Relaxed surfaces of NiAsO3 (P-31m)

Miller indices refer to the conventional cell with roughly a = 5.1 Å, c = 5.8 Å. A slab's termination, or an adsorbate's site, needn't be the most stable one. Unless it was free, the lattice is the bulk crystal's, which may come from another functional.

A (11-20) slab (12 As, 12 Ni and 36 O atoms), relaxed in r2SCAN+U:
60
Lattice="8.645 0 0 0 11.6465 0 0 0 22.2147" pbc="T T F"
O 8.641 4.487 6.942
O 8.637 10.32 6.947
O 1.438 1.162 7.941
O 7.193 1.163 7.938
O 1.442 6.989 7.933
O 7.198 6.983 7.931
As 8.641 4.085 8.504
As 8.637 9.91 8.508
As 8.638 1.659 8.676
Ni 2.673 5.839 8.746
Ni 5.963 5.837 8.748
As 8.641 7.483 8.67
Ni 2.669 0.011 8.753
Ni 5.959 0.014 8.75
O 1.405 4.564 9.427
O 7.233 4.564 9.429
O 4.319 4.782 9.374
O 1.399 10.386 9.434
O 7.228 10.386 9.432
O 4.314 10.603 9.381
O 8.637 1.154 10.311
O 8.641 6.977 10.304
O 2.934 1.211 10.368
O 5.699 1.209 10.368
O 2.938 7.035 10.361
O 5.703 7.038 10.361
As 4.317 4.157 11
As 4.316 9.98 11.008
Ni 1.402 0.003 11.116
Ni 7.23 0.001 11.115
Ni 1.404 5.825 11.109
Ni 7.232 5.827 11.11
As 4.317 1.671 11.224
As 4.319 7.495 11.22
O 2.934 4.618 11.857
O 5.7 4.62 11.856
O 8.64 4.674 11.914
O 2.933 10.44 11.866
O 5.699 10.441 11.865
O 8.639 10.498 11.922
O 1.402 1.262 12.797
O 7.232 1.264 12.803
O 4.319 6.871 12.846
O 1.405 7.088 12.791
O 7.235 7.086 12.794
O 4.318 1.049 12.852
As 8.641 4.168 13.548
Ni 2.674 5.815 13.473
Ni 5.964 5.813 13.473
Ni 2.672 11.638 13.481
Ni 5.961 11.635 13.478
As 8.639 9.992 13.557
As 8.641 1.742 13.724
As 8.642 7.564 13.717
O 1.441 4.665 14.285
O 7.195 4.662 14.285
O 1.438 10.49 14.295
O 7.192 10.486 14.293
O 0.006 1.339 15.286
O 8.643 7.157 15.278

A (11-20) slab with H added as an adsorbate (12 As, 1 H, 12 Ni and 36 O atoms, net moment 1 μB), relaxed in r2SCAN+U with the first 20 atoms held:
61
Lattice="8.645 0 0 0 11.6465 0 0 0 22.2147" pbc="T T F"
O 8.639 4.564 5.746
O 8.641 10.382 5.741
O 1.448 1.23 6.642
O 7.194 1.223 6.638
O 1.445 7.05 6.643
O 7.191 7.051 6.643
As 8.64 4.103 7.294
As 8.639 9.926 7.291
As 8.641 1.685 7.384
As 8.64 7.509 7.386
Ni 2.661 0.036 7.48
Ni 5.975 0.036 7.477
Ni 2.659 5.857 7.48
Ni 5.975 5.858 7.48
O 4.317 4.755 8.128
O 4.316 10.58 8.127
O 1.403 4.578 8.215
O 7.231 4.576 8.214
O 1.403 10.401 8.21
O 7.23 10.4 8.211
O 8.633 1.132 9.023
O 0.008 6.954 9.022
O 2.93 7.015 9.109
O 5.724 7.017 9.109
O 2.944 1.05 9.178
O 5.66 1.075 9.206
As 4.374 4.094 9.734
As 4.32 9.951 9.743
Ni 1.419 5.774 9.834
Ni 7.251 5.783 9.841
As 4.326 7.475 9.945
Ni 1.387 11.602 9.875
Ni 7.232 11.611 9.878
As 4.287 1.546 10.148
O 2.97 4.619 10.609
O 2.916 10.321 10.631
O 5.729 10.316 10.625
O 0.014 4.637 10.698
O 5.727 4.668 10.66
O 8.638 10.43 10.775
O 1.439 7.034 11.523
O 7.253 7.055 11.523
O 1.399 1.131 11.601
O 7.231 1.13 11.605
O 4.332 6.895 11.598
O 4.335 0.735 11.803
Ni 2.735 5.732 12.193
Ni 5.961 5.782 12.227
As 0.013 4.103 12.315
As 0.027 7.587 12.289
Ni 5.953 11.435 12.292
Ni 2.7 11.458 12.289
As 0.008 9.978 12.41
As 8.638 1.645 12.48
O 1.406 4.687 13.11
O 7.297 4.727 13.134
O 1.454 10.306 13.185
O 7.201 10.279 13.183
O 0.037 7.157 13.971
O 8.636 1.273 14.056
H 0.015 6.187 14.074

A (11-20) slab with H added as an adsorbate (12 As, 1 H, 12 Ni and 36 O atoms, net moment 1 μB), relaxed in r2SCAN+U with the first 20 atoms held:
61
Lattice="8.645 0 0 0 11.6465 0 0 0 22.2147" pbc="T T F"
O 8.639 4.564 5.746
O 8.641 10.382 5.741
O 1.448 1.23 6.642
O 7.194 1.223 6.638
O 1.445 7.05 6.643
O 7.191 7.051 6.643
As 8.64 4.103 7.294
As 8.639 9.926 7.291
As 8.641 1.685 7.384
As 8.64 7.509 7.386
Ni 2.661 0.036 7.48
Ni 5.975 0.036 7.477
Ni 2.659 5.857 7.48
Ni 5.975 5.858 7.48
O 4.317 4.755 8.128
O 4.316 10.58 8.127
O 1.403 4.578 8.215
O 7.231 4.576 8.214
O 1.403 10.401 8.21
O 7.23 10.4 8.211
O 0.001 1.132 9.022
O 8.629 6.956 9.023
O 2.918 7.008 9.108
O 5.714 7.018 9.11
O 2.977 1.072 9.213
O 5.692 1.057 9.174
As 4.262 4.091 9.732
As 4.314 9.946 9.742
Ni 1.385 5.784 9.841
Ni 7.22 5.772 9.837
As 4.314 7.468 9.944
Ni 1.4 11.604 9.878
Ni 7.246 11.603 9.876
As 4.349 1.549 10.149
O 5.663 4.625 10.598
O 2.906 10.308 10.624
O 5.719 10.324 10.626
O 8.624 4.635 10.701
O 2.908 4.656 10.661
O 8.638 10.423 10.769
O 7.21 7.017 11.542
O 1.399 7.069 11.502
O 1.405 1.121 11.606
O 7.24 1.123 11.606
O 4.307 6.889 11.596
O 4.302 0.736 11.81
Ni 5.898 5.719 12.194
Ni 2.673 5.781 12.22
As 8.599 4.09 12.315
As 8.628 7.578 12.293
Ni 2.686 11.43 12.295
Ni 5.936 11.453 12.293
As 8.627 9.971 12.403
As 0.003 1.632 12.487
O 7.176 4.607 13.087
O 1.292 4.772 13.147
O 1.431 10.283 13.18
O 7.184 10.303 13.183
H 0.35 6.176 14.009
O 0.043 7.109 13.959
O 0.008 1.262 14.062

A (11-20) slab with H added as an adsorbate (12 As, 1 H, 12 Ni and 36 O atoms, net moment 1 μB), relaxed in r2SCAN+U with the first 20 atoms held:
61
Lattice="8.645 0 0 0 11.6465 0 0 0 22.2147" pbc="T T F"
O 8.639 4.564 5.746
O 8.641 10.382 5.741
O 1.448 1.23 6.642
O 7.194 1.223 6.638
O 1.445 7.05 6.643
O 7.191 7.051 6.643
As 8.64 4.103 7.294
As 8.639 9.926 7.291
As 8.641 1.685 7.384
As 8.64 7.509 7.386
Ni 2.661 0.036 7.48
Ni 5.975 0.036 7.477
Ni 2.659 5.857 7.48
Ni 5.975 5.858 7.48
O 4.317 4.755 8.128
O 4.316 10.58 8.127
O 1.403 4.578 8.215
O 7.231 4.576 8.214
O 1.403 10.401 8.21
O 7.23 10.4 8.211
O 0.006 1.13 9.02
O 8.631 6.955 9.025
O 2.92 1.194 9.11
O 5.717 1.187 9.104
O 2.942 6.874 9.181
O 5.657 6.895 9.212
As 4.318 4.122 9.743
As 4.375 9.911 9.728
Ni 1.416 11.594 9.835
Ni 7.25 11.604 9.837
As 4.322 1.645 9.942
Ni 1.384 5.779 9.879
Ni 7.232 5.784 9.881
As 4.285 7.367 10.154
O 2.912 4.493 10.628
O 5.728 4.485 10.622
O 2.974 10.445 10.595
O 0.011 10.456 10.698
O 5.729 10.477 10.657
O 8.637 4.594 10.765
O 1.425 1.191 11.543
O 7.235 1.243 11.493
O 4.329 1.063 11.593
O 1.386 6.939 11.614
O 7.222 6.938 11.61
O 4.328 6.548 11.812
Ni 2.737 11.537 12.192
Ni 5.96 11.605 12.215
As 0.003 1.75 12.29
Ni 2.694 5.621 12.295
Ni 5.945 5.596 12.296
As 0.036 9.91 12.312
As 0.005 4.143 12.399
As 8.624 7.453 12.491
O 1.463 10.418 13.08
O 7.346 10.601 13.147
O 1.443 4.477 13.186
O 7.203 4.455 13.181
H 8.245 0.341 13.984
O 8.578 1.27 13.951
O 8.615 7.098 14.07

A (11-20) slab (12 As, 12 Ni and 36 O atoms), relaxed in r2SCAN+U with the first 20 atoms held:
60
Lattice="8.645 0 0 0 11.6465 0 0 0 22.2147" pbc="T T F"
O 8.639 4.564 5.746
O 8.641 10.382 5.741
O 1.448 1.23 6.642
O 7.194 1.223 6.638
O 1.445 7.05 6.643
O 7.191 7.051 6.643
As 8.64 4.103 7.294
As 8.639 9.926 7.291
As 8.641 1.685 7.384
As 8.64 7.509 7.386
Ni 2.661 0.036 7.48
Ni 5.975 0.036 7.477
Ni 2.659 5.857 7.48
Ni 5.975 5.858 7.48
O 4.317 4.755 8.128
O 4.316 10.58 8.127
O 1.403 4.578 8.215
O 7.231 4.576 8.214
O 1.403 10.401 8.21
O 7.23 10.4 8.211
O 8.64 1.154 9.013
O 8.64 6.977 9.015
O 2.935 1.2 9.099
O 5.7 1.199 9.097
O 2.936 7.02 9.099
O 5.701 7.022 9.1
As 4.318 4.164 9.759
As 4.317 9.986 9.757
Ni 1.386 0.002 9.856
Ni 7.249 0.002 9.856
Ni 1.386 5.825 9.858
Ni 7.25 5.825 9.858
As 4.318 1.667 9.957
As 4.317 7.488 9.958
O 2.935 4.628 10.618
O 5.701 4.628 10.617
O 2.934 10.451 10.615
O 5.7 10.451 10.615
O 8.641 4.673 10.703
O 8.64 10.497 10.701
O 7.232 1.249 11.502
O 1.405 1.251 11.5
O 1.406 7.075 11.502
O 7.233 7.074 11.503
O 4.318 1.071 11.587
O 4.318 6.893 11.587
Ni 2.659 5.791 12.238
Ni 5.976 5.793 12.237
Ni 2.661 11.617 12.235
Ni 5.975 11.615 12.234
As 8.639 4.139 12.331
As 8.64 9.966 12.33
As 8.641 1.722 12.42
As 8.642 7.548 12.42
O 1.444 4.598 13.074
O 7.188 4.596 13.073
O 1.445 10.425 13.072
O 7.189 10.422 13.072
O 0 1.263 13.969
O -0.001 7.089 13.97
